Relaxed surfaces of ZrNi5 (F-43m)

Miller indices refer to the conventional cell with roughly a = 6.6 Å. A slab's termination, or an adsorbate's site, needn't be the most stable one. Unless it was free, the lattice is the bulk crystal's, which may come from another functional.

A (111) slab (15 Ni and 3 Zr atoms, net moment 4.9 μB), relaxed in r2SCAN with the first 6 atoms held:
18
Lattice="4.7005 0 0 -2.3502 4.0707 0 0 0 25.0802" pbc="T T F"
Ni 0 0 11.338
Ni 2.35 1.357 11.801
Zr 0 2.714 12.297
Ni 1.161 0.67 13.742
Ni 3.539 0.67 13.742
Ni 2.35 2.73 13.742
Ni 2.35 1.357 7.836
Ni 0 2.714 7.894
Zr 0 0 8.513
Ni 2.35 0 9.898
Ni -1.175 2.035 9.898
Ni 1.175 2.035 9.898
Ni 0 2.714 15.21
Ni 0 0 15.641
Zr 2.35 1.357 16.097
Ni 0 1.371 17.52
Ni -1.163 3.385 17.52
Ni 1.163 3.385 17.52

A (111) slab (30 Ni and 6 Zr atoms, net moment 10.2 μB), relaxed in r2SCAN with the first 16 atoms held:
36
Lattice="4.7005 0 0 0 8.1414 0 0 0 26.5137" pbc="T T F"
Ni 0 0 11.338
Ni 2.35 4.071 11.338
Ni 2.35 1.357 11.801
Ni 0 5.428 11.801
Zr 0 2.714 12.297
Zr 2.35 6.785 12.297
Ni 1.161 0.67 13.742
Ni 3.539 0.67 13.742
Ni 2.35 2.73 13.742
Ni 1.189 4.741 13.742
Ni 3.511 4.741 13.742
Ni 0 6.801 13.742
Ni 0 2.714 15.176
Ni 2.35 6.785 15.176
Ni 0 0 15.638
Ni 2.35 4.071 15.638
Ni 2.35 1.359 7.859
Ni 0 2.521 7.907
Ni 2.35 7.003 7.922
Zr 2.35 4.059 8.591
Zr 0 8.131 8.591
Ni 1.177 2.042 9.92
Ni 3.523 2.042 9.92
Ni 0 4.073 9.853
Ni 1.178 6.084 9.867
Ni 3.523 6.084 9.867
Ni 2.35 8.132 9.954
Zr 2.35 1.355 16.005
Zr 0 5.412 16.102
Ni 1.176 3.339 17.548
Ni 3.525 3.339 17.548
Ni 2.35 5.425 17.512
Ni 1.198 7.455 17.547
Ni 3.502 7.455 17.547
Ni 0 1.332 17.694
Ni 2.35 1.322 18.458

A (100) slab (40 Ni and 8 Zr atoms, net moment 14.8 μB), relaxed in r2SCAN:
48
Lattice="6.6475 0 0 0 6.6475 0 0 0 28.2949" pbc="T T F"
Ni 4.986 1.662 7.904
Ni 2.593 0.973 8.311
Ni 0.731 2.351 8.311
Ni 5.674 4.055 8.311
Ni 4.297 5.917 8.311
Zr 3.292 3.355 9.258
Zr 0.032 6.616 9.258
Ni 0.806 4.13 9.912
Ni 2.518 5.842 9.912
Ni 4.131 0.807 10.015
Ni 5.84 2.516 10.015
Ni 1.662 1.662 10.832
Ni 4.986 4.986 10.832
Ni 2.492 4.155 11.629
Ni 0.832 5.816 11.629
Ni 5.83 0.817 11.673
Ni 4.141 2.507 11.673
Zr 0.003 3.326 12.508
Zr 3.321 6.645 12.508
Ni 0.838 0.806 13.301
Ni 2.486 2.517 13.301
Ni 4.13 4.162 13.301
Ni 5.841 5.809 13.301
Ni 4.986 1.662 14.149
Ni 1.662 4.986 14.146
Ni 2.517 0.838 14.994
Ni 0.806 2.486 14.994
Ni 5.809 4.13 14.994
Ni 4.162 5.841 14.994
Zr 6.645 0.003 15.787
Zr 3.326 3.321 15.787
Ni 0.817 4.141 16.622
Ni 2.507 5.83 16.622
Ni 4.155 0.832 16.666
Ni 5.816 2.492 16.666
Ni 1.662 1.662 17.463
Ni 4.986 4.986 17.463
Ni 2.516 4.131 18.28
Ni 0.807 5.84 18.28
Ni 5.842 0.806 18.383
Ni 4.13 2.518 18.383
Zr 3.355 0.032 19.037
Zr 6.616 3.292 19.037
Ni 0.973 0.731 19.984
Ni 2.351 2.593 19.984
Ni 4.055 4.297 19.984
Ni 5.917 5.674 19.984
Ni 1.662 4.986 20.391

A (110) slab (25 Ni and 5 Zr atoms, net moment 8.3 μB), relaxed in r2SCAN with the first 12 atoms held:
30
Lattice="4.7005 0 0 0 6.6475 0 0 0 25.59" pbc="T T F"
Zr 0 0 11.039
Ni 2.35 1.662 11.039
Ni 1.161 4.145 11.039
Ni 3.539 4.145 11.039
Ni 0 2.503 12.2
Ni 2.35 5.826 12.228
Ni 1.189 0.821 13.39
Ni 3.511 0.821 13.39
Zr 2.35 3.324 13.39
Ni 0 4.986 13.39
Ni 0 2.503 14.579
Ni 2.35 5.826 14.551
Ni 0 2.82 7.585
Ni 2.35 5.546 7.597
Ni 1.157 0.787 8.576
Ni 3.543 0.787 8.576
Zr 2.35 3.293 8.832
Ni 0 5.026 8.755
Ni 2.35 5.876 9.831
Ni 0 2.449 9.869
Zr 0 0.038 15.666
Ni 2.35 1.675 15.737
Ni 1.164 4.137 15.718
Ni 3.537 4.137 15.718
Ni 0 2.536 17.02
Ni 2.35 5.774 17.01
Ni 0 5.117 17.706
Zr 2.35 3.328 17.89
Ni 1.164 0.776 18.009
Ni 3.537 0.776 18.009

A (311) slab (30 Ni and 6 Zr atoms, net moment 10.7 μB), relaxed in r2SCAN with the first 12 atoms held:
36
Lattice="4.7005 0 0 -2.3502 7.7948 0 0 0 26.2771" pbc="T T F"
Ni 2.35 0.725 11.509
Zr 0 4.252 12.263
Ni 2.35 2.826 12.499
Ni -1.189 6.728 12.523
Ni 1.189 6.728 12.523
Ni 0 1.417 12.764
Ni 2.35 4.977 13.513
Zr 2.35 0.709 14.267
Ni 1.161 3.185 14.527
Ni 3.539 3.185 14.527
Ni 2.35 7.078 14.503
Ni 0 5.669 14.769
Ni 0 0.048 7.61
Zr 2.35 3.549 8.424
Ni 0 2.064 8.495
Ni -1.182 6.094 8.512
Ni 1.182 6.094 8.512
Ni 2.35 0.702 8.823
Ni 0 4.28 9.438
Zr 0 0.002 10.298
Ni 1.187 2.493 10.502
Ni 3.513 2.493 10.502
Ni 0 6.356 10.487
Ni 2.35 4.952 10.748
Ni 0 1.434 15.532
Zr 2.35 4.944 16.21
Ni 0 3.597 16.506
Ni -1.146 7.412 16.554
Ni 1.146 7.412 16.554
Ni 2.35 2.146 16.846
Ni 0 5.69 17.745
Zr 0 1.424 18.116
Ni 2.35 0.108 18.53
Ni 1.227 3.836 18.49
Ni 3.474 3.836 18.49
Ni 2.35 6.371 18.46

A (211) slab (40 Ni and 8 Zr atoms, net moment 14.4 μB), relaxed in r2SCAN with the first 18 atoms held:
48
Lattice="4.7005 0 0 0 11.5137 0 0 0 25.201" pbc="T T F"
Ni 1.161 10.069 10.916
Ni 3.539 10.069 10.916
Ni 0 0.959 11.587
Ni 2.35 2.393 11.571
Zr 0 3.838 11.587
Ni 0 8.173 11.587
Ni 1.189 6.231 12.273
Ni 3.511 6.231 12.273
Zr 2.35 0 12.944
Ni 2.35 4.335 12.944
Ni 2.35 8.635 12.944
Ni 0 10.069 12.928
Ni 1.161 2.393 13.63
Ni 3.539 2.393 13.63
Ni 0 0.497 14.301
Ni 0 4.797 14.301
Ni 2.35 6.231 14.285
Zr 0 7.676 14.301
Ni 0 2.211 7.507
Zr 2.35 3.858 7.719
Ni 2.35 8.217 7.661
Ni 2.35 1.103 7.857
Ni 1.18 6.318 8.208
Ni 3.52 6.318 8.208
Ni 0 4.341 8.787
Ni 2.35 10.12 8.796
Zr 0 11.487 8.937
Ni 0 8.598 8.971
Ni 1.172 2.422 9.565
Ni 3.529 2.422 9.565
Ni 2.35 4.797 10.23
Ni 0 6.206 10.202
Ni 2.35 0.5 10.256
Zr 2.35 7.681 10.27
Ni 1.202 10.043 14.996
Ni 3.498 10.043 14.996
Ni 0 2.394 15.632
Zr 2.35 3.809 15.627
Ni 2.35 0.94 15.691
Ni 2.35 8.15 15.878
Ni 1.138 6.188 16.312
Ni 3.563 6.188 16.312
Ni 0 8.675 16.715
Zr 0 11.496 16.858
Ni 0 4.233 17.005
Ni 2.35 10.174 17.033
Ni 1.211 2.234 17.614
Ni 3.49 2.234 17.614

A (331) slab (35 Ni and 7 Zr atoms, net moment 12.2 μB), relaxed in r2SCAN with the first 14 atoms held:
42
Lattice="4.7005 0 0 2.3502 10.2444 0 0 0 25.1056" pbc="T T F"
Ni 4.7 3.248 10.752
Zr 4.7 7.549 10.931
Ni 2.35 0.006 11.487
Ni 3.539 5.113 11.505
Ni 5.862 5.113 11.505
Ni 2.35 2.696 12.075
Ni 2.35 7.022 12.277
Zr 4.7 1.078 12.456
Ni 4.7 3.781 13.012
Ni 3.511 8.887 13.031
Ni 5.89 8.887 13.031
Ni 4.7 6.47 13.6
Ni 2.35 0.552 13.802
Zr 2.35 4.853 13.981
Ni 2.35 5.716 7.811
Ni 2.35 1.632 7.893
Zr 2.35 10.234 8.077
Ni 4.7 2.727 8.36
Ni 3.538 7.716 8.447
Ni 5.863 7.716 8.447
Ni 4.7 5.445 9.11
Ni 4.7 9.664 9.127
Zr 2.35 3.757 9.501
Ni 2.35 6.474 9.948
Ni 1.17 1.32 9.982
Ni 3.53 1.32 9.982
Ni 2.35 9.149 10.56
Ni 1.188 2.42 14.537
Ni 3.513 2.42 14.537
Ni 2.35 7.515 14.558
Ni 2.35 10.219 15.152
Ni 4.7 4.355 15.312
Zr 4.7 8.611 15.453
Ni 2.35 1.179 16.132
Ni 3.511 6.158 16.149
Ni 5.89 6.158 16.149
Ni 2.35 3.832 16.468
Ni 2.35 8.163 16.786
Zr 4.7 2.175 16.873
Ni 4.7 4.639 17.547
Ni 3.528 10.004 17.501
Ni 5.873 10.004 17.501

A (210) slab (35 Ni and 7 Zr atoms, net moment 13.1 μB), relaxed in r2SCAN with the first 15 atoms held:
42
Lattice="6.6475 0 0 -3.3237 7.4321 0 0 0 25.0466" pbc="T T F"
Ni 0.821 3.34 10.831
Ni 2.503 7.047 10.849
Zr 0 5.946 11.216
Ni 4.145 1.119 11.601
Ni 2.503 4.844 11.583
Ni -1.662 3.716 11.959
Ni 2.503 2.588 12.335
Ni -2.503 6.313 12.318
Zr 0 1.486 12.702
Ni 2.503 0.385 13.07
Ni 0.821 4.092 13.087
Ni 1.662 6.689 13.446
Ni 4.145 1.854 13.804
Ni -0.821 5.561 13.822
Zr 3.324 4.459 14.189
Ni 2.66 1.284 7.878
Ni 4.95 2.258 7.899
Ni 3.918 4.674 7.936
Zr 3.296 7.414 8.416
Ni 0.911 2.583 8.571
Ni -0.89 6.395 8.57
Ni -0.746 4.142 9.186
Ni 1.669 5.129 9.167
Ni 4.17 0.304 9.271
Zr 3.324 2.947 9.852
Ni -0.795 1.895 10.07
Ni -2.476 5.556 10.101
Ni 1.623 0.737 10.462
Ni -0.835 3.345 14.55
Ni -2.533 7.057 14.585
Ni 1.66 2.252 14.937
Ni 0.826 4.824 15.291
Ni 5.85 1.097 15.387
Zr 3.352 0.028 15.574
Ni 4.117 2.685 16.105
Ni 2.517 6.27 16.121
Ni -1.674 5.226 16.251
Ni 0.984 0.209 16.803
Ni 2.438 4.082 16.827
Zr -0.048 2.968 16.958
Ni 2.408 1.833 17.427
Ni 0.491 5.6 17.446
